Relaxed structures: P63/mmc Ti2InN(0001) on Fm-3m K2O(111)

9 cells of Ti2InN(0001) on 4 of K2O(111), with [2-1-10] along [10-1]; the film is strained by −2.6% and −2.6% in the plane and +1.8% along its normal. The learned potential PET-MAD placed the film on the substrate, for up to three pairs of terminations. DFT then relaxed up to 6 Å on each side of the interface, with the rest of the substrate held and the rest of the film rigid, and the same atoms of each slab alone.

The interface (18 In, 40 K, 18 N, 20 O and 36 Ti atoms), relaxed in r2SCAN+rVV10:
132
Lattice="8.9541 0 0 -4.477 7.7545 0 0 0 44.8" pbc="T T F"
K 2.24 1.284 6.595
K 6.717 1.284 6.595
K 0.002 5.161 6.595
K 4.479 5.161 6.595
O 0 2.579 7.642
O 4.478 2.579 7.642
O -2.238 6.456 7.642
O 2.239 6.456 7.642
K -2.235 3.873 8.549
K 2.242 3.873 8.549
K -4.474 7.75 8.549
K 0.003 7.75 8.549
K -0.002 2.581 10.374
K 4.475 2.581 10.374
K -2.241 6.459 10.374
K 2.236 6.459 10.374
O -2.236 3.875 11.288
O 2.241 3.875 11.288
O -4.474 7.752 11.288
O 0.003 7.752 11.288
K 2.239 1.292 12.184
K 6.716 1.292 12.184
K 0 5.17 12.184
K 4.477 5.17 12.184
K 0 0 14.011
K 4.477 0 14.011
K -2.239 3.877 14.011
K 2.239 3.877 14.011
O 2.239 1.292 14.925
O 6.716 1.292 14.925
O 0 5.17 14.925
O 4.477 5.17 14.925
K 0 2.585 15.839
K 4.477 2.585 15.839
K -2.239 6.462 15.839
K 2.239 6.462 15.839
K 2.239 1.292 17.667
K 6.716 1.292 17.667
K 0 5.17 17.667
K 4.477 5.17 17.667
O 0.001 2.588 18.52
O 4.477 2.586 18.523
O -2.236 6.462 18.52
O 2.237 6.462 18.52
K 0.001 0.002 19.427
K 4.478 0.002 19.431
K -2.238 3.878 19.43
K 2.239 3.878 19.43
K 0.002 2.594 21.302
K 4.48 2.589 21.301
K -2.231 6.462 21.301
K 2.236 6.463 21.3
O 0.003 0.004 22.023
O 4.48 0.004 22.039
O -2.236 3.881 22.036
O 2.241 3.882 22.037
K 2.238 1.296 23.153
K 6.719 1.295 23.157
K 0.005 5.174 23.202
K 4.478 5.178 23.153
Ti 0.028 0.005 26.527
Ti 3.019 0.002 26.554
Ti 5.991 0.002 26.554
Ti -1.464 2.598 26.554
Ti 1.521 2.598 26.554
Ti 4.506 2.59 26.562
Ti -2.95 5.172 26.554
Ti 0.028 5.176 26.601
Ti 3.007 5.172 26.554
N 0.034 1.724 27.675
N 3.017 1.725 27.69
N 6.004 1.725 27.69
N -1.464 4.308 27.698
N 1.531 4.308 27.696
N 4.511 4.312 27.69
N -2.952 6.896 27.676
N 0.033 6.901 27.698
N 3.02 6.896 27.675
Ti 1.524 0.861 28.819
Ti 4.513 0.864 28.827
Ti 7.501 0.861 28.818
Ti 0.036 3.443 28.829
Ti 3.021 3.447 28.827
Ti 6.004 3.447 28.827
Ti -1.461 6.035 28.83
Ti 1.532 6.035 28.83
Ti 4.512 6.037 28.819
In 0.04 0 31.238
In 3.025 0 31.238
In 6.01 0 31.238
In -1.452 2.584 31.238
In 1.532 2.584 31.238
In 4.517 2.584 31.238
In -2.945 5.169 31.238
In 0.04 5.169 31.238
In 3.025 5.169 31.238
Ti 1.53 0.859 33.613
Ti 4.515 0.859 33.613
Ti 7.5 0.859 33.613
Ti 0.038 3.444 33.613
Ti 3.023 3.444 33.613
Ti 6.008 3.444 33.613
Ti -1.454 6.029 33.613
Ti 1.53 6.029 33.613
Ti 4.515 6.029 33.613
N 0.038 1.721 34.764
N 3.022 1.721 34.764
N 6.007 1.721 34.764
N -1.455 4.306 34.764
N 1.53 4.306 34.764
N 4.515 4.306 34.764
N -2.947 6.891 34.764
N 0.038 6.891 34.764
N 3.022 6.891 34.764
Ti -1.454 2.581 35.903
Ti 1.53 2.581 35.903
Ti 4.515 2.581 35.903
Ti -2.947 5.166 35.903
Ti 0.038 5.166 35.903
Ti 3.023 5.166 35.903
Ti -4.439 7.751 35.903
Ti -1.454 7.751 35.903
Ti 1.531 7.751 35.903
In 1.525 0.851 38.378
In 4.509 0.851 38.378
In 7.494 0.851 38.378
In 0.032 3.436 38.378
In 3.017 3.436 38.378
In 6.002 3.436 38.378
In -1.46 6.021 38.378
In 1.525 6.021 38.378
In 4.509 6.021 38.378

The strained slab of P63/mmc Ti2InN(0001) alone (18 In, 18 N and 36 Ti atoms), relaxed in r2SCAN+rVV10:
72
Lattice="8.9541 0 0 -4.477 7.7545 0 0 0 25.6" pbc="T T F"
Ti 0.028 0.01 6.883
Ti 3.013 0.01 6.883
Ti 5.997 0.01 6.883
Ti -1.464 2.595 6.883
Ti 1.52 2.595 6.883
Ti 4.505 2.595 6.883
Ti -2.957 5.18 6.883
Ti 0.028 5.18 6.883
Ti 3.012 5.18 6.883
N 0.034 1.73 8.014
N 3.018 1.73 8.014
N 6.003 1.73 8.014
N -1.459 4.315 8.014
N 1.526 4.315 8.014
N 4.511 4.315 8.014
N -2.951 6.9 8.014
N 0.034 6.9 8.014
N 3.019 6.9 8.014
Ti 1.528 0.868 9.145
Ti 4.513 0.868 9.145
Ti 7.497 0.868 9.145
Ti 0.036 3.453 9.145
Ti 3.02 3.453 9.145
Ti 6.005 3.453 9.145
Ti -1.457 6.037 9.145
Ti 1.528 6.037 9.145
Ti 4.513 6.037 9.145
In 0.039 0.008 11.56
In 3.023 0.008 11.56
In 6.008 0.008 11.56
In -1.454 2.592 11.56
In 1.531 2.592 11.56
In 4.516 2.592 11.56
In -2.946 5.177 11.56
In 0.039 5.177 11.56
In 3.023 5.177 11.56
Ti 1.529 0.867 13.935
Ti 4.514 0.867 13.935
Ti 7.498 0.867 13.935
Ti 0.037 3.452 13.935
Ti 3.021 3.452 13.935
Ti 6.006 3.452 13.935
Ti -1.456 6.037 13.935
Ti 1.529 6.037 13.935
Ti 4.514 6.037 13.935
N 0.036 1.729 15.086
N 3.021 1.729 15.086
N 6.006 1.729 15.086
N -1.456 4.314 15.086
N 1.529 4.314 15.086
N 4.513 4.314 15.086
N -2.948 6.899 15.086
N 0.036 6.899 15.086
N 3.021 6.899 15.086
Ti 0.037 0.004 16.225
Ti 3.021 0.004 16.225
Ti 6.006 0.004 16.225
Ti -1.456 2.589 16.225
Ti 1.529 2.589 16.225
Ti 4.514 2.589 16.225
Ti -2.948 5.174 16.225
Ti 0.037 5.174 16.225
Ti 3.021 5.174 16.225
In 1.523 0.859 18.7
In 4.508 0.859 18.7
In 7.492 0.859 18.7
In 0.031 3.444 18.7
In 3.015 3.444 18.7
In 6 3.444 18.7
In -1.462 6.029 18.7
In 1.523 6.029 18.7
In 4.508 6.029 18.7

The interface (18 In, 40 K, 18 N, 20 O and 36 Ti atoms), relaxed in r2SCAN+rVV10:
132
Lattice="8.9541 0 0 -4.477 7.7545 0 0 0 46.08" pbc="T T F"
K 2.24 1.284 7.117
K 6.717 1.284 7.117
K 0.002 5.161 7.117
K 4.479 5.161 7.117
O 0 2.579 8.164
O 4.478 2.579 8.164
O -2.238 6.456 8.164
O 2.239 6.456 8.164
K -2.235 3.873 9.071
K 2.242 3.873 9.071
K -4.474 7.75 9.071
K 0.003 7.75 9.071
K -0.002 2.581 10.896
K 4.475 2.581 10.896
K -2.241 6.459 10.896
K 2.236 6.459 10.896
O -2.236 3.875 11.81
O 2.241 3.875 11.81
O -4.474 7.752 11.81
O 0.003 7.752 11.81
K 2.239 1.292 12.706
K 6.716 1.292 12.706
K 0 5.17 12.706
K 4.477 5.17 12.706
K 0 0 14.533
K 4.477 0 14.533
K -2.239 3.877 14.533
K 2.239 3.877 14.533
O 2.239 1.292 15.447
O 6.716 1.292 15.447
O 0 5.17 15.447
O 4.477 5.17 15.447
K 0 2.585 16.361
K 4.477 2.585 16.361
K -2.239 6.462 16.361
K 2.239 6.462 16.361
K 2.239 1.292 18.189
K 6.716 1.292 18.189
K 0 5.17 18.189
K 4.477 5.17 18.189
O 0.001 2.584 19.072
O 4.476 2.585 19.073
O -2.238 6.464 19.071
O 2.239 6.459 19.072
K 4.478 0.002 19.993
K -2.24 3.879 19.991
K 2.24 3.872 20.001
K -4.476 7.752 19.994
K -0.01 2.582 21.843
K -2.233 6.461 21.845
K 2.238 6.458 21.84
K 4.485 2.582 21.852
O -2.238 3.877 22.642
O 2.238 3.874 22.663
O 4.475 7.75 22.651
O 0.007 7.752 22.653
K 2.236 1.295 23.736
K 6.717 1.273 23.749
K 0.001 5.166 23.739
K 4.484 5.172 23.734
In 2.337 4.114 27.128
In 0.844 1.528 27.211
In 3.842 1.528 27.197
In -0.648 4.107 27.225
In 5.335 4.108 27.21
In -2.133 6.696 27.164
In 0.849 6.708 27.186
In 3.834 6.708 27.188
In 6.822 1.532 27.278
Ti 2.352 0.66 29.654
Ti 5.332 0.661 29.664
Ti 8.325 0.66 29.664
Ti 0.864 3.248 29.656
Ti 3.84 3.249 29.653
Ti 6.827 3.252 29.667
Ti -0.635 5.836 29.656
Ti 2.353 5.831 29.651
Ti 5.339 5.837 29.654
N -0.629 2.386 30.824
N 2.354 2.385 30.822
N 5.336 2.386 30.824
N -2.124 4.973 30.826
N 0.861 4.971 30.82
N 3.846 4.971 30.819
N -3.614 7.554 30.827
N -0.633 7.555 30.827
N 2.353 7.553 30.822
Ti 0.863 1.525 31.967
Ti 3.846 1.526 31.967
Ti 6.832 1.523 31.969
Ti -0.629 4.109 31.967
Ti 2.354 4.11 31.965
Ti 5.336 4.109 31.967
Ti -2.124 6.693 31.967
Ti 0.862 6.692 31.966
Ti 3.845 6.691 31.966
In 2.355 0.661 34.368
In 5.34 0.661 34.368
In 8.325 0.661 34.368
In 0.863 3.246 34.368
In 3.848 3.246 34.368
In 6.832 3.246 34.368
In -0.63 5.831 34.368
In 2.355 5.831 34.368
In 5.34 5.831 34.368
Ti 0.866 1.522 36.748
Ti 3.85 1.522 36.748
Ti 6.835 1.522 36.748
Ti -0.627 4.107 36.748
Ti 2.358 4.107 36.748
Ti 5.343 4.107 36.748
Ti -2.119 6.692 36.748
Ti 0.866 6.692 36.748
Ti 3.85 6.692 36.748
N -0.628 2.384 37.884
N 2.357 2.384 37.884
N 5.341 2.384 37.884
N -2.12 4.969 37.884
N 0.864 4.969 37.884
N 3.849 4.969 37.884
N -3.613 7.554 37.884
N -0.628 7.554 37.884
N 2.357 7.554 37.884
Ti 2.361 0.66 39.027
Ti 5.346 0.66 39.027
Ti 8.33 0.66 39.027
Ti 0.869 3.245 39.027
Ti 3.853 3.245 39.027
Ti 6.838 3.245 39.027
Ti -0.624 5.83 39.027
Ti 2.361 5.83 39.027
Ti 5.346 5.83 39.027

The strained slab of P63/mmc Ti2InN(0001) alone (18 In, 18 N and 36 Ti atoms), relaxed in r2SCAN+rVV10:
72
Lattice="8.9541 0 0 -4.477 7.7545 0 0 0 25.6" pbc="T T F"
In 0.85 1.534 6.875
In 3.835 1.534 6.874
In 6.82 1.534 6.874
In -0.642 4.119 6.874
In 2.342 4.119 6.874
In 5.327 4.119 6.875
In -2.135 6.704 6.874
In 0.85 6.704 6.875
In 3.835 6.704 6.874
Ti 2.353 0.668 9.327
Ti 5.338 0.668 9.327
Ti 8.322 0.668 9.327
Ti 0.861 3.253 9.327
Ti 3.845 3.253 9.327
Ti 6.83 3.253 9.327
Ti -0.632 5.838 9.327
Ti 2.353 5.838 9.327
Ti 5.338 5.838 9.327
N -0.63 2.391 10.497
N 2.354 2.391 10.497
N 5.339 2.391 10.497
N -2.123 4.976 10.497
N 0.862 4.976 10.498
N 3.847 4.976 10.497
N -3.615 7.561 10.497
N -0.63 7.561 10.497
N 2.354 7.561 10.497
Ti 0.861 1.53 11.637
Ti 3.846 1.53 11.637
Ti 6.831 1.53 11.637
Ti -0.631 4.114 11.637
Ti 2.354 4.115 11.637
Ti 5.338 4.114 11.637
Ti -2.123 6.699 11.637
Ti 0.861 6.699 11.637
Ti 3.846 6.699 11.637
In 2.355 0.668 14.04
In 5.34 0.668 14.04
In 8.325 0.668 14.04
In 0.863 3.253 14.04
In 3.848 3.253 14.04
In 6.832 3.253 14.04
In -0.629 5.837 14.04
In 2.355 5.837 14.04
In 5.34 5.837 14.04
Ti 0.866 1.528 16.42
Ti 3.85 1.528 16.42
Ti 6.835 1.528 16.42
Ti -0.627 4.113 16.42
Ti 2.358 4.113 16.42
Ti 5.343 4.113 16.42
Ti -2.119 6.698 16.42
Ti 0.866 6.698 16.42
Ti 3.85 6.698 16.42
N -0.628 2.391 17.556
N 2.357 2.391 17.556
N 5.341 2.391 17.556
N -2.12 4.976 17.556
N 0.864 4.976 17.556
N 3.849 4.976 17.556
N -3.613 7.56 17.556
N -0.628 7.56 17.556
N 2.357 7.56 17.556
Ti 2.361 0.667 18.7
Ti 5.346 0.667 18.7
Ti 8.33 0.667 18.7
Ti 0.869 3.251 18.7
Ti 3.853 3.251 18.7
Ti 6.838 3.251 18.7
Ti -0.624 5.836 18.7
Ti 2.361 5.836 18.7
Ti 5.346 5.836 18.7
